Relaxed structures from a DFT study of an ordered monolayer of the alcohol C8H18O (R-OH → RO* + ½ H2, R = octyl) on bare Co(0001)

They can include metastable forms, forms that only their symmetry keeps from distorting, and reference structures, such as a clean host or a free molecule. Many lattices were held, and may come from another functional. Learned potentials proposed many of the starting structures, and made any amorphous part.

A slab (16 C, 28 Co, 34 H and 2 O atoms, net moment 45.9 μB), relaxed in rev-vdW-DF2 with the first 14 atoms held:
80
Lattice="-8.6217 -2.1333 0 0 -4.2666 0 0 0 36" pbc="T T F"
Co -6.158 -4.978 1
Co -3.695 -4.978 1
Co -7.39 -2.844 1
Co -4.927 -2.844 1
Co -2.463 -2.844 1
Co 0 -2.844 1
Co -1.232 -0.711 1
Co -7.39 -5.689 3.001
Co -6.158 -3.556 3.001
Co -3.695 -3.555 3.001
Co -1.232 -3.555 3.001
Co -4.927 -1.422 3.001
Co -2.463 -1.422 3.001
Co 0 -1.422 3.001
Co -8.611 -4.972 5.047
Co -6.163 -4.992 5.001
Co -3.694 -4.97 5.033
Co -7.397 -2.832 5.036
Co -4.915 -2.841 5.022
Co -2.451 -2.847 5.038
Co -1.236 -0.716 5.044
Co -6.159 -3.596 6.903
Co -7.36 -5.682 7.048
Co -1.207 -3.556 6.995
Co -8.616 -3.544 7
Co -3.698 -3.537 6.993
Co -4.952 -1.418 6.979
Co -2.485 -1.414 6.993
O -3.796 -2.138 8.418
O -0.003 -0.034 8.437
H -5.276 -2.849 9.659
C -4.379 -2.206 9.728
C -0.35 -0.164 9.822
H -1.289 -0.749 9.865
H -4.716 -1.188 10.015
H -7.546 -3.884 10.151
H -0.564 -3.42 10.217
H -2.992 -3.704 10.364
C -7.906 -2.977 10.676
C -3.418 -2.763 10.756
H -7.038 -2.303 10.792
H -2.578 -2.061 10.897
H -4.875 -3.824 11.936
H -0.706 -1.913 11.901
C -8.49 -3.339 12.047
C -4.125 -3.024 12.084
H -4.696 -2.123 12.389
H -0.317 -0.299 12.499
H -6.998 -4.818 12.596
H -2.53 -4.251 12.871
C -7.511 -3.949 13.054
C -3.177 -3.42 13.213
H -6.721 -3.215 13.293
H -2.5 -2.573 13.435
H -0.347 -3.023 14.102
H -4.542 -4.718 14.266
C -8.209 -4.389 14.344
C -3.901 -3.843 14.488
H -4.59 -3.035 14.806
H -0.15 -1.395 14.757
H -6.687 -5.779 15.014
H -2.241 -0.693 15.305
C -7.277 -4.935 15.425
C -2.959 -4.184 15.64
H -6.542 -4.159 15.707
H -2.352 -3.294 15.892
H -0.128 -4.055 16.385
H -4.287 -1.302 16.629
C -8.027 -5.405 16.673
C -3.681 -4.682 16.892
H -0.008 -2.431 17.066
H -4.4 -3.91 17.226
H -6.491 -2.502 17.412
H -2.02 -1.546 17.738
C -7.118 -5.938 17.78
C -2.736 -0.763 18.04
H -6.442 -5.155 18.159
H -2.151 -4.15 18.357
H -7.704 -2.05 18.633
H -3.285 -1.135 18.919

A slab (16 C, 28 Co, 34 H and 2 O atoms, net moment 46.1 μB), relaxed in rev-vdW-DF2 with the first 14 atoms held:
80
Lattice="-8.6217 -2.1333 0 0 -4.2666 0 0 0 36" pbc="T T F"
Co -6.158 -4.978 1
Co -3.695 -4.978 1
Co -7.39 -2.844 1
Co -4.927 -2.844 1
Co -2.463 -2.844 1
Co 0 -2.844 1
Co -1.232 -0.711 1
Co -7.39 -5.689 3.001
Co -6.158 -3.556 3.001
Co -3.695 -3.555 3.001
Co -1.232 -3.555 3.001
Co -4.927 -1.422 3.001
Co -2.463 -1.422 3.001
Co 0 -1.422 3.001
Co -8.618 -4.97 5.03
Co -2.483 -2.858 5.018
Co -7.39 -2.837 5.034
Co -4.915 -2.84 5.047
Co -1.223 -0.719 5.002
Co -6.142 -4.982 5.056
Co -3.701 -4.968 5.052
Co -1.237 -3.585 6.918
Co -2.425 -1.477 6.924
Co -7.403 -5.652 6.993
Co -6.175 -3.487 6.978
Co -4.899 -1.431 7.05
Co -0.031 -1.398 7.016
Co -3.69 -3.59 7.063
O -7.391 -4.233 8.376
O -4.221 -4.684 8.646
H -2.52 -1.631 8.951
C -3.219 -0.949 9.522
C -7.235 -4.304 9.797
H -2.591 -4.384 9.898
H -6.349 -4.932 9.989
H -0.131 -3.683 9.98
H -7.015 -3.283 10.169
H -4.602 -2.406 10.285
H -0.69 -2.043 10.379
C -8.462 -4.875 10.489
C -3.794 -1.761 10.68
H -2.999 -2.451 11.023
H -5.102 -4.551 11.603
C -4.257 -5.202 11.884
H -7.302 -5.838 12.03
C -8.156 -5.136 11.965
H -3.44 -4.518 12.181
H -1.078 -4.487 12.294
H -7.807 -4.196 12.439
C -0.694 -3.569 12.782
H -1.534 -2.847 12.79
H -5.425 -2.517 12.81
C -4.638 -1.792 13.094
H -3.765 -2.406 13.388
H -6.021 -4.685 14.036
C -0.275 -3.887 14.217
H -8.062 -2.483 14.192
C -5.1 -5.241 14.3
H -4.34 -4.472 14.528
H -1.822 -1.08 14.644
H -8.48 -5.106 14.684
C -1.388 -4.437 15.108
H -2.215 -3.701 15.166
H -6.112 -2.585 15.342
C -5.354 -1.809 15.555
H -4.429 -2.358 15.818
H -0.063 -1.224 16.446
H -6.752 -4.731 16.5
C -0.898 -0.501 16.519
C -5.802 -5.24 16.753
H -5.069 -4.432 16.923
H -0.469 -3.856 16.976
H -2.422 -1.986 16.999
C -1.987 -1.067 17.428
H -2.809 -4.611 17.562
H -6.743 -2.561 17.926
C -5.98 -1.775 18.042
H -5.037 -2.268 18.336
H -1.596 -1.316 18.426
H -6.29 -5.394 18.877

A slab (16 C, 28 Co, 34 H and 2 O atoms, net moment 46.3 μB), relaxed in rev-vdW-DF2 with the first 14 atoms held:
80
Lattice="-8.6217 -2.1333 0 0 -4.2666 0 0 0 36" pbc="T T F"
Co -6.158 -4.978 1
Co -3.695 -4.978 1
Co -7.39 -2.844 1
Co -4.927 -2.844 1
Co -2.463 -2.844 1
Co 0 -2.844 1
Co -1.232 -0.711 1
Co -7.39 -5.689 3.001
Co -6.158 -3.556 3.001
Co -3.695 -3.555 3.001
Co -1.232 -3.555 3.001
Co -4.927 -1.422 3.001
Co -2.463 -1.422 3.001
Co 0 -1.422 3.001
Co -8.61 -4.982 5.006
Co -7.377 -2.833 5.04
Co -2.474 -2.848 5.015
Co -1.232 -0.709 4.998
Co -6.153 -4.969 5.065
Co -3.706 -4.968 5.059
Co -4.917 -2.83 5.064
Co -1.228 -3.574 6.92
Co -2.422 -1.46 6.932
Co -0.03 -1.456 6.917
Co -7.437 -5.673 7.027
Co -3.657 -3.551 7.04
Co -6.164 -3.499 7.006
Co -4.91 -1.376 7.063
O -4.224 -4.581 8.614
O -6.777 -2.417 8.553
H -2.525 -1.498 9.029
H -8.331 -3.719 9.107
C -7.535 -3.079 9.572
C -3.281 -0.847 9.557
H -2.708 -4.271 9.995
H -0.304 -3.635 10.025
H -6.847 -3.776 10.087
H -4.659 -2.377 10.154
C -8.184 -2.127 10.56
C -3.952 -1.68 10.64
H -7.416 -5.714 10.967
H -3.167 -2.303 11.114
H -5.441 -4.51 11.28
H -0.984 -1.463 11.271
C -4.637 -5.121 11.729
C -0.227 -0.776 11.693
H -3.909 -4.399 12.146
H -8.089 -3.559 12.17
H -1.662 -3.544 12.322
H -5.943 -2.421 12.468
C -0.872 -4.176 12.773
C -5.204 -1.702 12.868
H -0.119 -3.475 13.18
H -4.391 -2.319 13.298
H -2.228 -1.427 13.508
H -6.659 -4.523 13.557
C -1.463 -0.737 13.913
C -5.844 -5.14 13.982
H -0.669 -1.385 14.332
H -5.1 -4.421 14.373
H -2.884 -3.538 14.637
H -7.143 -2.426 14.755
C -2.072 -4.174 15.042
C -6.394 -1.707 15.139
H -1.31 -3.475 15.434
H -5.578 -2.322 15.566
H -7.843 -4.526 15.82
H -3.387 -1.447 15.791
C -7.019 -5.127 16.248
C -2.618 -0.76 16.187
H -6.273 -4.398 16.609
H -1.807 -1.407 16.571
H -4.024 -3.564 16.997
H -8.305 -2.404 17.112
C -3.202 -4.213 17.342
C -7.543 -5.941 17.431
H -2.438 -3.563 17.799
H -6.728 -2.237 17.918
H -3.602 -4.869 18.132
H -7.999 -5.29 18.194

A slab (8 C, 16 Co, 17 H and 1 O atoms, net moment 26.6 μB), relaxed in rev-vdW-DF2 with the first 8 atoms held:
42
Lattice="2.4633 4.2666 0 -4.9267 0 0 0 0 36" pbc="T T F"
Co -2.463 1.422 1
Co 0 1.422 1
Co -1.232 3.555 1
Co 1.232 3.555 1
Co -3.695 0.711 3.001
Co -1.232 0.711 3.001
Co -2.463 2.844 3.001
Co 0 2.844 3.001
Co -2.463 1.416 5.03
Co 0 1.425 5.016
Co -1.223 3.563 5.032
Co 1.224 3.56 5.03
Co -2.461 2.85 6.909
Co -3.71 0.729 7.014
Co -1.213 0.719 7.001
Co -0.001 2.821 7.018
O -2.466 0.016 8.386
C -2.351 0.185 9.804
H -2.951 3.403 9.809
H -1.982 1.212 9.986
H -3.364 0.103 10.246
H 0.6 2.426 10.363
C 1.053 3.434 10.425
H -0.583 0.532 11.88
C 1.393 3.804 11.871
H -1.709 2.648 11.971
H 0.46 3.921 12.457
H -3.125 1.814 12.622
C -2.624 2.801 12.576
H -1.726 4.23 13.924
C -2.231 3.246 13.984
H -0.417 2.077 14.099
H 1.781 3.416 14.585
C -1.322 2.259 14.711
H -1.832 1.279 14.789
H -0.386 3.701 16.019
C -0.904 2.727 16.105
H -4.015 1.529 16.24
H -1.807 2.917 16.712
C -0.003 1.727 16.824
H -0.519 0.763 16.964
H 0.304 2.09 17.817

A slab (8 C, 16 Co, 17 H and 1 O atoms, net moment 26.6 μB), relaxed in rev-vdW-DF2 with the first 8 atoms held:
42
Lattice="-4.9267 0 0 0 -4.2666 0 0 0 36" pbc="T T F"
Co -2.463 -2.844 1
Co 0 -2.844 1
Co -3.695 -0.711 1
Co -1.232 -0.711 1
Co -3.695 -3.555 3.001
Co -1.232 -3.555 3.001
Co -2.463 -1.422 3.001
Co 0 -1.422 3.001
Co -4.922 -2.838 5.03
Co -2.466 -2.835 5.03
Co -3.694 -0.706 5.045
Co -1.232 -0.728 5.008
Co -1.232 -3.595 6.913
Co -3.693 -3.542 6.982
Co -2.44 -1.412 7.027
Co -0.025 -1.416 7.021
O -3.708 -2.14 8.396
H -2.079 -3.616 9.783
C -3.792 -2.329 9.812
H -4.573 -3.088 10.003
H -1.731 -1.953 10.306
H -4.123 -1.374 10.269
C -2.464 -2.776 10.399
H -3.322 -4.065 11.905
C -2.613 -3.217 11.856
H -0.81 -0.144 11.904
H -3.076 -2.402 12.448
C -1.3 -3.629 12.519
H -0.605 -2.768 12.531
C -1.496 -4.152 13.941
H -2.175 -0.76 13.915
H -4.595 -1.039 14.044
H -2.021 -3.383 14.541
C -0.201 -0.276 14.647
H -4.453 -3.667 14.691
H -1.103 -1.693 16.004
C -0.427 -0.82 16.058
H -3.514 -1.981 16.191
H -0.961 -0.06 16.659
C -4.062 -1.217 16.768
H -3.392 -0.35 16.886
H -4.258 -1.631 17.769

A slab (8 C, 16 Co, 17 H and 1 O atoms, net moment 26.6 μB), relaxed in rev-vdW-DF2 with the first 8 atoms held:
42
Lattice="-4.9267 0 0 0 -4.2666 0 0 0 36" pbc="T T F"
Co -2.463 -2.844 1
Co 0 -2.844 1
Co -3.695 -0.711 1
Co -1.232 -0.711 1
Co -3.695 -3.555 3.001
Co -1.232 -3.555 3.001
Co -2.463 -1.422 3.001
Co 0 -1.422 3.001
Co -2.457 -2.836 5.038
Co -0.006 -2.838 5.034
Co -3.692 -0.726 5.01
Co -1.231 -0.701 5.054
Co -3.695 -3.591 6.921
Co -1.231 -3.54 7.014
Co -4.903 -1.421 7.017
Co -2.484 -1.409 7.032
O -1.22 -2.111 8.424
C -1.074 -1.907 9.838
H -0.448 -1.006 9.987
H -2.978 -0.948 9.972
H -0.523 -2.773 10.256
H -3.003 -2.653 10.473
C -2.413 -1.718 10.533
C -2.229 -1.279 11.989
H -1.569 -0.389 12.013
H -4.074 -0.164 12.125
H -1.695 -2.066 12.558
H -4.195 -1.826 12.72
C -3.534 -0.938 12.706
H -2.631 -3.836 14.114
C -3.319 -0.436 14.134
H -0.197 -3.518 14.263
H -2.8 -1.219 14.723
H -0.373 -0.9 14.877
C -4.607 -0.037 14.851
H -3.662 -2.948 16.241
C -4.373 -3.793 16.273
H -1.235 -2.555 16.41
H -3.878 -0.318 16.866
C -0.729 -3.356 16.976
H -1.437 -4.194 17.069
H -0.528 -2.973 17.989

A slab (8 C, 20 Co, 17 H and 1 O atoms, net moment 32.9 μB), relaxed in rev-vdW-DF2 with the first 10 atoms held:
46
Lattice="-6.1583 -2.1333 0 0 -4.2666 0 0 0 36" pbc="T T F"
Co -3.695 -4.978 1
Co -4.927 -2.844 1
Co -2.463 -2.844 1
Co 0 -2.844 1
Co -1.232 -0.711 1
Co -4.927 -5.689 3.001
Co -3.695 -3.555 3.001
Co -1.232 -3.555 3.001
Co -2.463 -1.422 3.001
Co 0 -1.422 3.001
Co -6.156 -4.971 5.039
Co -3.681 -4.983 5.014
Co -4.934 -2.848 5.009
Co -2.462 -2.836 5.046
Co -1.233 -0.706 5.056
Co -4.9 -5.716 6.935
Co -3.719 -3.581 6.935
Co -6.126 -3.541 7.016
Co -1.232 -3.532 6.993
Co -2.497 -1.407 7.046
O -1.213 -2.119 8.397
H -5.688 -5.855 9.576
H -5.105 -4.201 9.814
C -1.084 -2.267 9.819
C -5.862 -4.93 10.166
H -1.879 -2.96 10.161
H -1.265 -1.279 10.286
H -4.067 -2.374 11.344
H -3.518 -4.984 11.626
C -5.668 -5.219 11.651
C -4.262 -5.737 11.955
H -0.257 -3.832 11.989
H -5.86 -4.304 12.245
H -2.426 -3.201 13.143
C -4.045 -1.793 13.432
H -1.896 -1.538 13.431
C -2.639 -2.297 13.748
H -4.786 -2.552 13.752
H -4.256 -5.158 14.038
H -0.786 -4.025 14.966
C -2.433 -2.619 15.229
H -0.269 -2.354 15.279
H -3.175 -3.38 15.538
C -1.023 -3.115 15.542
H -2.655 -1.717 15.83
H -0.901 -3.352 16.61

A slab (8 C, 20 Co, 17 H and 1 O atoms, net moment 33 μB), relaxed in rev-vdW-DF2 with the first 10 atoms held:
46
Lattice="-6.1583 -2.1333 0 0 -4.2666 0 0 0 36" pbc="T T F"
Co -3.695 -4.978 1
Co -4.927 -2.844 1
Co -2.463 -2.844 1
Co 0 -2.844 1
Co -1.232 -0.711 1
Co -4.927 -5.689 3.001
Co -3.695 -3.555 3.001
Co -1.232 -3.555 3.001
Co -2.463 -1.422 3.001
Co 0 -1.422 3.001
Co -6.148 -4.97 5.048
Co -3.698 -4.973 5.041
Co -2.472 -2.848 5.029
Co -1.213 -0.715 5.035
Co -4.925 -2.845 5.057
Co -1.255 -3.536 6.948
Co -2.429 -1.402 6.945
Co -4.92 -5.689 7.005
Co -3.649 -3.578 7.031
Co -0.036 -1.444 7.059
O -4.895 -2.841 8.4
H -3.243 -1.234 9.656
C -4.799 -2.698 9.83
H -2.66 -2.887 9.889
C -3.43 -2.167 10.229
H -5.604 -2.01 10.155
H -4.991 -3.689 10.288
H -1.716 -4.685 11.501
H -1.121 -2.067 11.725
C -3.278 -1.897 11.726
H -4.049 -5.443 12.062
C -1.891 -1.35 12.075
H -3.459 -2.826 12.302
H -0.136 -3.857 13.339
H -5.693 -3.371 13.554
C -1.693 -1.078 13.566
H -2.465 -4.631 13.917
C -0.309 -0.527 13.905
H -1.864 -2.011 14.136
H -4.683 -5.171 15.178
H -4.09 -2.561 15.422
C -0.106 -0.258 15.397
H -0.877 -3.811 15.746
C -4.875 -1.846 15.72
H -0.28 -1.192 15.963
H -4.753 -5.911 16.796

A slab (8 C, 20 Co, 17 H and 1 O atoms, net moment 32.9 μB), relaxed in rev-vdW-DF2 with the first 10 atoms held:
46
Lattice="-6.1583 -2.1333 0 0 -4.2666 0 0 0 36" pbc="T T F"
Co -3.695 -4.978 1
Co -4.927 -2.844 1
Co -2.463 -2.844 1
Co 0 -2.844 1
Co -1.232 -0.711 1
Co -4.927 -5.689 3.001
Co -3.695 -3.555 3.001
Co -1.232 -3.555 3.001
Co -2.463 -1.422 3.001
Co 0 -1.422 3.001
Co -6.145 -4.984 5.008
Co -4.923 -2.838 5.039
Co -2.458 -2.834 5.045
Co -1.241 -0.715 5.015
Co -3.689 -4.974 5.055
Co -1.202 -3.582 6.94
Co -0.024 -1.452 6.934
Co -4.957 -5.675 7.026
Co -3.691 -3.53 6.992
Co -2.424 -1.407 7.056
O -3.732 -2.128 8.409
H -2.506 -3.917 9.777
H -4.957 -2.989 9.812
C -4.019 -2.4 9.796
H -1.223 -1.803 10.227
H -4.215 -5.701 10.299
C -2.897 -3.162 10.488
C -1.764 -2.306 11.053
H -0.264 -3.85 11.259
H -3.348 -3.729 11.325
H -2.2 -1.504 11.678
C -0.791 -3.124 11.905
H -5.384 -3.768 11.969
H -1.368 -3.731 12.63
C -5.938 -4.411 12.676
H -4.372 -1.632 12.831
H -0.322 -1.584 13.345
C -4.948 -5.232 13.503
H -3.455 -3.677 13.642
H -5.506 -5.903 14.184
C -3.977 -4.377 14.319
H -2.348 -1.561 14.428
H -4.553 -3.743 15.017
C -2.944 -5.188 15.101
H -2.246 -4.531 15.645
H -3.427 -1.582 15.84
